Relaxed structures: CuGa2 with Zn on 7 of 14 Ga sites

The cell and atoms relaxed within their starting symmetry. The learned potential PET-MAD chose the sites of any additives.

The crystal (Cu7Ga7Zn7), relaxed in r2SCAN:
21
Lattice="6.0713 -0.0333 -0.0218 1.1796 6.9155 0.1804 2.3938 2.3072 7.3243" pbc="T T T"
Cu 7.241 6.881 0.179
Zn 4.3 1.791 0.382
Zn 6.639 4.455 0.765
Cu 4.808 6.252 1.176
Ga 1.849 1.101 1.41
Ga 4.227 3.848 1.781
Cu 2.389 5.601 2.223
Ga 6.62 7.335 2.614
Ga 1.769 3.149 2.832
Cu 6.052 4.905 3.236
Zn 4.242 6.701 3.647
Zn 5.371 2.475 3.841
Cu 3.608 4.273 4.237
Ga 7.905 6.017 4.685
Zn 3.006 1.872 4.901
Cu 7.235 3.59 5.251
Ga 5.402 5.37 5.687
Ga 7.826 8.093 6.067
Cu 4.851 2.942 6.303
Zn 3.014 4.687 6.705
Zn 5.343 7.439 7.066
